Relaxed structures: amorphous As39Se42S19

A learned potential made each cell by melting and quenching, and DFT then relaxed it at 0 K.

A cell of the glass, with its volume free (As38S19Se41), relaxed in r2SCAN+rVV10:
98
Lattice="14.0039 0 0 0 14.0039 0 0 0 14.0039" pbc="T T T"
S 4.315 13.745 0.087
As 5.589 1.611 0.369
S 7.106 4.04 0.683
Se 6.272 10.912 0.659
Se 11.443 5.642 0.869
As 9.091 6.576 1.053
Se 7.611 0.585 1.223
Se 5.787 6.853 1.193
As 4.183 9.908 1.291
As 8.803 2.691 1.446
As 12.793 7.555 1.389
S 9.349 8.816 1.372
S 0.433 2.628 1.783
Se 0.534 10.881 1.953
As 0.876 13.259 2.218
Se 3.675 4.289 2.258
As 12.363 2.133 2.569
As 5.992 4.831 2.571
As 3.608 1.875 2.72
S 5.255 8.451 2.658
Se 9.396 12.149 2.696
Se 0.488 6.741 2.928
Se 12.599 13.765 2.924
As 10.483 8.541 3.323
Se 3.916 11.32 3.254
As 11.201 10.911 3.715
As 1.889 10.111 3.832
Se 8.726 3.002 3.872
Se 5.641 1.526 3.997
As 10.606 4.537 4.148
Se 2.28 1.515 4.72
As 8.01 12.031 4.664
Se 12.473 3.105 4.806
As 13.16 6.648 4.951
S 8.921 8.683 4.951
As 3.83 6.642 5.252
Se 6.263 6.75 5.356
S 1.009 11.503 5.403
S 12.68 8.819 5.542
As 5.955 9.169 5.66
Se 8.502 0.136 5.841
As 9.788 10.636 5.802
As 4.309 1.327 6.025
Se 4.667 12.919 6.093
S 10.061 5.404 6.151
Se 3.708 8.76 6.521
S 12.253 12.832 6.547
Se 0.874 6.539 6.636
As 1.567 4.209 6.754
Se 3.937 4.796 6.772
As 0.294 9.843 6.786
S 1.63 0.219 7.584
As 9.569 3.713 7.58
S 7.042 9.551 7.597
S 7.338 4.114 7.717
Se 12.099 0.606 7.782
As 3.045 12.43 7.781
Se 8.513 13.034 7.932
As 12.506 11.104 8.028
Se 6.882 2.419 9.041
As 5.949 8.149 9.036
As 10.048 0.45 9.12
S 1.462 4.154 9.052
Se 3.212 2.877 9.448
As 12.456 4.683 9.387
Se 10.064 5.037 9.548
Se 0.086 11.914 9.657
As 2.046 0.781 9.771
Se 4.063 13.472 9.779
Se 2.429 7.559 10.084
S 7.899 7.761 10.126
As 2.975 9.9 10.054
Se 11.172 9.073 10.2
As 9.458 10.828 10.233
Se 12.601 2.588 10.571
Se 5.306 9.842 10.673
Se 10.631 12.852 10.822
S 13.002 6.283 10.919
As 7.376 3.367 11.26
As 13.95 10.059 11.262
Se 5.384 5.835 11.638
Se 5.656 1.829 11.965
Se 9.041 1.821 12.1
As 3.343 7.001 12.249
As 7.028 7.625 12.213
Se 2.105 10.673 12.184
As 11.054 3.121 12.362
Se 2.241 4.866 12.404
As 11.031 9.022 12.642
Se 9.016 10.355 12.57
As 13.917 5.374 12.808
S 8.931 6.459 12.795
Se 5.412 12.235 12.928
Se 12.576 10.888 13.048
Se 11.871 1.188 13.575
S 0.242 7.459 13.62
As 0.235 1.723 13.683
S 0.784 13.559 13.968

A cell of the glass, with its volume free (As40S19Se43), relaxed in r2SCAN+rVV10:
102
Lattice="14.2307 0 0 0 14.2307 0 0 0 14.2307" pbc="T T T"
As 4.048 4.739 0.115
As 13.401 6.939 0.438
Se 3.728 0.974 0.479
As 9.601 10.004 0.47
Se 7.639 1.08 0.682
Se 12.434 12.138 0.827
As 6.885 8.028 0.897
Se 7.265 10.413 0.94
As 13.975 10.319 1.023
Se 3.7 10.173 1.302
S 12.239 5.223 1.352
Se 1.265 6.076 1.39
As 6.715 3.157 1.544
As 5.647 14.11 1.524
Se 3.232 2.93 1.649
As 14.179 4.001 1.759
Se 8.661 4.517 1.759
Se 12.501 8.575 1.949
S 9.4 12.918 2.051
As 2.654 12.011 2.503
As 10.212 0.711 2.659
As 11.245 11.909 2.936
Se 0.583 10.917 3.197
S 5.483 5.252 3.497
As 7.655 5.899 3.533
Se 5.295 0.774 3.731
S 11.925 13.834 3.873
Se 9.634 8.244 4.014
Se 11.596 3.557 4.28
As 0.806 7.97 4.428
As 7.201 13.661 4.426
Se 8.698 1.314 4.456
Se 3.685 11.667 4.645
Se 3.243 7.679 4.71
S 1.325 0.385 5.075
Se 2.895 3.534 5.206
As 7.802 9.338 5.219
As 5.842 3.806 5.296
Se 0.314 5.748 5.337
As 12.152 5.74 5.26
As 11.212 9.598 5.28
Se 8.14 4.721 5.585
As 1.627 12.435 5.755
Se 9.385 11.069 5.887
As 3.03 1.289 6.251
S 0.396 9.218 6.251
As 10.834 2.87 6.494
Se 3.71 8.613 6.809
S 12.531 12.136 6.831
As 10.988 13.804 6.781
As 7.325 13.608 6.918
S 12.412 1.334 7.015
Se 3.021 4.837 7.142
Se 5.404 5.221 7.133
S 11.455 8.33 7.133
S 7.663 8.216 7.161
Se 5.936 11.614 7.172
Se 12.005 4.756 7.48
As 9.614 7.007 7.521
Se 6.031 1.273 7.555
As 1.584 8.05 7.806
S 2.61 12.781 7.783
Se 1.946 2.092 8.276
As 0.923 14.159 8.563
As 7.223 10.759 9.072
As 12.556 12.344 9.172
Se 10.442 13.455 9.202
Se 1.517 9.865 9.399
As 13.377 6.934 9.741
As 7.114 1.276 9.765
Se 9.492 3.482 9.85
As 9.593 7.889 9.901
Se 11.886 10.136 9.897
Se 5.365 9.518 10.031
S 7.302 3.465 10.216
S 0.346 5.095 10.169
S 7.169 12.537 10.483
Se 7.698 6.622 10.64
Se 12.45 2.253 10.815
As 4.961 12.869 10.829
Se 1.569 0.009 10.884
Se 11.387 6.76 11.179
As 0.402 8.652 11.168
Se 5.257 1.017 11.252
As 10.177 1.733 11.406
As 6.969 8.691 11.662
As 0.518 12.242 11.655
S 2.233 7.461 11.753
S 12.582 12.896 12.018
Se 3.146 4.132 12.199
As 1.18 5.543 12.287
As 11.9 10.692 12.292
S 9.694 10.99 12.618
As 12.427 3.8 12.716
S 4.999 12.381 13.073
Se 5.365 7.821 13.218
As 3.266 10.953 13.278
Se 10.343 2.896 13.528
S 6.023 3.874 13.726
Se 1.499 12.573 13.85
Se 14.153 2.645 13.983
Se 9.087 7.673 14.209

A cell of the glass, with its volume free (As38S19Se41), relaxed in r2SCAN+rVV10:
98
Lattice="14.0169 0 0 0 14.0169 0 0 0 14.0169" pbc="T T T"
As 4.737 9.375 -0.001
Se 10.996 6.212 0.237
Se 8.341 8.759 0.238
S 4.367 13.396 0.209
As 9.68 0.683 0.725
S 12.908 3.112 0.736
Se 12.767 10.21 0.778
Se 7.626 5.023 1.026
S 0.901 12.767 0.971
Se 7.885 13.132 0.964
As 4.046 1.436 1.151
As 1.094 10.528 1.429
As 12.704 12.557 1.444
As 10.997 4.064 1.464
As 5.425 6.103 1.477
As 9.069 6.85 1.563
S 1.49 4.651 2.04
Se 4.583 10.748 2.013
Se 2.857 7.557 2.236
As 13.854 3.34 2.819
Se 4.877 4.229 2.857
S 6.309 7.653 2.899
Se 10.378 0.207 3.056
As 10.668 10.643 3.271
Se 12.085 4.903 3.45
As 4.414 8.837 3.492
As 8.297 1.31 3.645
As 2.8 5.206 3.827
S 11.298 8.513 3.768
Se 0.989 10.165 3.881
Se 8.532 10.388 4.384
S 0.622 6.925 4.481
As 9.24 8.078 4.62
Se 4.334 13.432 4.655
S 9.185 3.046 4.843
Se 0.521 13.921 4.822
Se 1.925 3.216 5.201
Se 11.622 11.805 5.203
S 7.875 13.694 5.161
As 11.318 2.515 5.369
S 5.624 2.418 5.465
Se 6.931 5.706 5.474
As 14.003 11.634 5.469
As 2.549 0.213 6.112
As 5.981 0.288 6.23
As 0.363 6.941 6.564
As 6.913 3.684 6.834
S 11.685 4.248 6.787
Se 9.741 7.852 6.973
Se 12.984 8.781 7.101
Se 11.179 0.902 7.188
S 2.131 4.098 7.194
Se 6.035 8.591 7.374
As 7.64 6.817 7.517
Se 2.617 12.288 7.537
Se 2.244 7.777 7.941
Se 10 4.322 8.191
As 3.682 2.798 8.368
Se 5.3 4.574 8.438
S 7.832 1.496 8.458
Se 8.28 11.734 8.535
As 10.75 11.944 8.451
As 0.445 12.812 8.539
Se 0.618 1.206 8.831
As 0.631 9.395 8.773
As 10.01 1.99 8.961
S 13.511 5.141 9.472
Se 3.856 9.944 9.512
S 11.515 10.16 9.66
Se 5.353 13.386 9.727
As 6.123 9.135 9.764
As 7.626 13.665 9.809
S 11.216 13.343 10.194
Se 8.933 7.825 10.548
Se 2.901 3.416 10.565
Se 7.674 4.261 10.703
As 1.072 6.277 10.66
S 0.847 12.441 10.75
Se 5.36 7.135 10.914
Se 14.007 8.442 10.883
As 0.626 0.673 11.182
As 12.112 5.459 11.276
As 3.859 11.379 11.53
As 11.74 11.552 11.514
Se 11.475 3.151 11.642
As 3.018 1.276 11.697
As 7.478 6.413 11.86
S 8.747 1.187 12.11
As 9.156 3.325 12.425
Se 9.514 11.168 12.37
As 10.001 8.85 12.53
Se 6.002 10.875 12.537
Se 0.048 5.526 12.729
S 2.813 9.863 12.945
As 6.372 0.016 13.234
Se 11.704 13.777 13.643
Se 2.267 2.293 13.725
Se 5.984 2.275 14.004

A cell of the glass, with its volume free (As40S19Se43), relaxed in r2SCAN+rVV10:
102
Lattice="14.2428 0 0 0 14.2428 0 0 0 14.2428" pbc="T T T"
As 10.245 14.233 0.046
As 8.425 8.463 0.109
As 4.334 14.013 0.057
S 2.375 8.468 0.263
Se 10.718 11.909 0.289
S 2.488 1.012 0.565
As 7.493 1.939 0.729
Se 3.223 11.934 0.884
As 1.298 13.366 0.99
Se 12.544 6.31 1.095
As 3.478 6.669 1.071
Se 6.513 8.552 1.579
S 9.822 8.814 1.877
Se 1.777 5.324 2.08
Se 10.133 0.362 2.45
S 6.383 1.118 2.507
As 12.715 4.389 2.527
S 7.869 11.741 2.573
As 10.102 12.167 2.632
As 4.848 2.794 2.666
Se 6.277 4.758 2.697
Se 10.407 4.612 3.224
As 8.065 9.544 3.186
Se 14.199 8.611 3.559
Se 3.682 9.218 3.792
S 13.2 12.376 3.756
As 14.118 0.194 3.952
As 1.242 6.577 4.087
As 2.599 11.424 4.052
S 4.427 12.788 4.078
S 13.719 5.165 4.464
As 12.276 7.801 4.735
S 4.685 2.703 4.95
Se 11.006 9.852 4.938
Se 12.369 1.396 5.126
As 6.102 4.444 5.169
S 8.92 2.546 5.251
Se 4.514 6.311 5.373
As 10.614 4.036 5.531
Se 1.532 0.072 5.68
Se 7.044 13.785 5.719
As 12.513 11.559 5.777
As 3.829 9.281 6.227
Se 10.661 13.075 6.226
S 2.354 11.031 6.281
As 4.972 12.724 6.277
Se 9.386 5.947 6.425
Se 5.914 10.495 6.467
S 2.056 4.045 6.741
Se 12.909 8.159 7.097
As 13.421 1.95 7.251
Se 8.012 2.732 7.256
As 3.564 5.613 7.465
Se 0.773 7.238 7.502
As 0.128 4.852 7.597
As 0.097 13.916 7.603
As 7.777 0.398 7.867
S 5.299 4.19 7.893
Se 9.777 11.701 7.935
S 11.44 1.787 8.341
As 4.153 2.226 8.344
As 10.705 6.063 8.436
Se 9.788 8.253 8.85
Se 5.959 7.94 9.037
Se 1.687 0.206 9.287
Se 5.936 0.867 9.331
Se 3.03 10.967 9.692
As 11.056 12.681 9.726
Se 0.211 4.285 9.966
Se 9.356 4.848 10.111
As 11.603 8.925 10.325
S 3.528 2.972 10.402
As 11.548 2.627 10.499
As 0.894 10.193 10.457
Se 9.28 1.649 10.675
As 1.397 2.266 10.671
Se 6.412 11.555 10.709
As 4.673 6.813 10.765
As 7.052 9.218 10.816
S 1.385 8.02 11.027
S 9.549 13.741 11.112
Se 6.293 5.05 11.243
Se 10.503 10.867 11.233
S 12.773 0.941 11.412
As 8.878 6.785 11.523
As 4.258 11.39 11.743
Se 3.94 13.779 11.914
S 10.944 7.686 12.101
Se 5.385 8.436 12.424
As 1.112 10.808 12.866
Se 0.236 12.98 13.028
As 0.739 7.573 13.166
As 12.7 5.042 13.29
Se 3.349 5.265 13.335
Se 5.675 2.374 13.398
As 5.718 4.802 13.548
Se 13.465 9.411 13.463
As 12.806 1.644 13.592
Se 11.026 3.288 13.691
Se 0.238 3.45 13.691
Se 8.817 6.072 13.879
Se 7.858 14.082 13.879

A cell of the glass, with its volume free (As38S19Se41), relaxed in r2SCAN+rVV10:
98
Lattice="14.0735 0 0 0 14.0735 0 0 0 14.0735" pbc="T T T"
Se 9.864 3.468 0.119
Se 7.581 7.244 0.33
Se 11.731 0.242 0.502
As 9.564 1.167 0.923
As 12.085 3.959 0.938
Se 6.753 3.982 1.1
As 5.296 7.171 1.058
As 3.286 10.031 1.141
Se 4.451 1.575 1.539
Se 1.271 5.812 1.477
S 4.852 4.943 1.56
As 9.908 11.504 1.731
As 13.384 7.189 1.825
Se 10.396 9.121 1.832
S 1.236 9.988 2.046
As 6.69 10.331 2.042
As 8.704 7.529 2.48
Se 11.607 5.676 2.591
As 2.671 0.6 2.83
Se 4.584 11.198 2.888
S 8.012 11.943 2.89
Se 10.063 1.489 3.254
Se 0.948 2.324 3.293
As 7.887 4.183 3.27
S 7.134 8.706 3.586
As 7.731 1.803 3.991
Se 13.878 7.488 4.163
Se 3.402 7.636 4.198
As 1.538 9.184 4.199
As 12.755 0.274 4.333
Se 2.046 3.977 4.522
S 6.083 4.827 4.455
Se 4.193 1.14 4.613
Se 11.241 12.504 4.83
As 13.165 11.097 5.146
Se 0.58 13.003 5.116
Se 12.063 3.726 5.221
Se 10.902 8.806 5.7
As 4.879 8.938 5.659
As 3.862 12.448 5.844
Se 9.165 5.992 5.861
Se 6.283 12.475 5.86
As 2.598 2.283 6.158
Se 12.192 1.57 6.268
Se 8.105 2.414 6.258
As 7.177 4.707 6.423
As 8.823 8.17 6.872
Se 3.418 10.285 7.018
As 0.637 8.246 7.123
Se 12.133 4.977 7.203
S 1.556 6.179 7.221
S 3.952 3.699 7.301
Se 5.119 7.163 7.343
S 13.192 10.85 7.406
As 12.286 8.749 7.673
S 3.733 13.697 7.782
As 0.255 4.495 8.013
Se 8.771 11.47 8.041
As 6.36 11.892 8.203
Se 10.247 0.44 8.944
S 9.603 7.566 8.903
As 5.921 8.822 8.936
As 2.028 12.719 8.9
Se 0.743 0.703 8.96
As 5.065 2.657 9.029
S 0.828 8.907 9.332
S 6.728 13.714 9.486
Se 5.768 4.875 9.766
Se 9.456 3.852 9.988
As 8.812 12.925 9.994
Se 13.666 5.567 10.073
As 1.607 6.94 10.156
Se 11.323 10.738 10.209
Se 4.028 9.222 10.353
As 9.254 9.343 10.373
S 3.413 2.381 10.597
As 13.263 0.015 10.668
S 6.933 7.695 10.706
S 3.261 12.791 10.798
As 10.171 1.778 10.957
Se 12.549 2.287 11.029
As 7.496 4.308 11.391
S 6.78 2.203 11.828
As 12.14 9.244 11.909
S 10.124 8.209 12.162
As 5.529 8.728 12.2
As 1.683 11.961 12.191
As 4.635 2.976 12.408
Se 1.125 7.657 12.439
Se 0.543 14.046 12.699
As 11.106 12.669 12.816
S 4.598 6.854 12.997
As 0.907 5.388 13.204
Se 12.544 5.534 13.239
S 3.877 1.147 13.484
Se 8.962 11.888 13.588
Se 12.519 10.918 13.691
Se 3.209 12.159 14.054

A cell of the glass, with its volume free (As40S19Se43), relaxed in r2SCAN+rVV10:
102
Lattice="14.2214 0 0 0 14.2214 0 0 0 14.2214" pbc="T T T"
S 8.063 6.736 0.067
Se 10.314 12.05 0.147
Se 6.719 13.23 0.151
As 1.509 1.458 0.273
Se 2.714 8.074 0.294
As 11.644 4.889 0.398
As 5.125 7.792 0.458
S 2.83 13.83 0.483
As 8.064 11.252 0.66
Se 13.564 3.487 0.824
Se 9.805 3.433 1.05
Se 4.698 10.79 1.731
As 2.434 9.946 1.8
As 6.839 1.99 1.961
As 12.368 1.517 2.191
S 3.352 3.192 2.272
Se 10.436 9.475 2.473
S 5.514 7.206 2.638
As 2.599 5.305 2.76
S 7.876 12.011 2.788
Se 0.26 11.824 2.909
S 0.213 1.099 3.002
Se 5.284 0.587 3.133
Se 8.855 1.116 3.188
Se 13.893 8.363 3.239
S 6.541 3.785 3.347
As 9.789 3.438 3.485
As 5.055 9.244 3.602
S 2.809 8.974 3.82
Se 11.471 13.683 3.821
S 11.898 3.001 3.888
Se 0.564 4.599 3.942
As 4.595 2.792 4.094
As 9.366 10.908 4.098
As 10.016 7.739 4.155
As 13.116 10.369 4.316
As 13.769 13.62 4.364
Se 3.718 5.608 4.892
Se 8.115 8.959 4.947
As 13.126 6.866 5.016
As 7.542 1.145 5.399
Se 2.414 1.539 5.846
S 7.832 13.184 5.872
Se 11.464 8.353 6.027
As 1.653 4.943 6.07
Se 3.855 12.146 6.18
As 5.768 10.691 6.296
Se 0.253 10.429 6.387
Se 8.409 5.701 6.596
Se 4.648 8.536 6.579
Se 9.432 1.772 6.725
S 11.453 4.632 6.711
Se 0.603 7.063 6.705
As 9.848 13.557 6.925
Se 12.919 1.313 7.041
As 0.884 0.338 7.364
Se 13.058 11.949 7.458
S 6.471 5.598 7.639
As 3.462 2.577 7.76
As 13.193 3.605 7.796
Se 5.422 1.112 8.007
Se 9.412 10.712 7.958
As 9.842 4.702 8.313
As 6.249 7.801 8.251
As 3.871 12.23 8.608
Se 6.073 11.164 8.652
S 2.54 10.409 8.948
As 11.641 10.742 9.008
As 8.899 12.823 9.102
Se 1.802 1.597 9.25
Se 10.682 6.634 9.554
Se 12.05 3.128 9.85
Se 4.604 7.323 9.917
Se 8.383 1.7 10.036
As 5.959 2.167 10.135
Se 1.569 4.956 10.08
Se 11.13 12.82 10.141
Se 14.08 8.212 10.727
As 12.174 5.301 10.977
As 2.541 10.446 11.2
S 7.497 5.411 11.36
Se 7.721 9.12 11.354
Se 1.838 12.725 11.37
As 1.751 6.864 11.542
Se 5.252 0.498 11.695
S 4.775 10.813 11.664
As 5.422 8.621 11.823
As 0.612 3.788 12.023
As 8.861 7.039 12.124
As 7.282 13.429 12.052
S 12.904 11.204 12.213
Se 8.753 1.118 12.264
S 10.807 4.354 12.545
As 10.743 10.556 12.521
Se 2.604 2.565 12.582
As 13.751 9.189 12.92
S 0.771 5.72 13.261
S 14.05 0.227 13.518
As 7.015 4.877 13.543
Se 11.558 8.431 13.565
As 1.172 12.636 13.703
Se 4.699 5.581 13.822
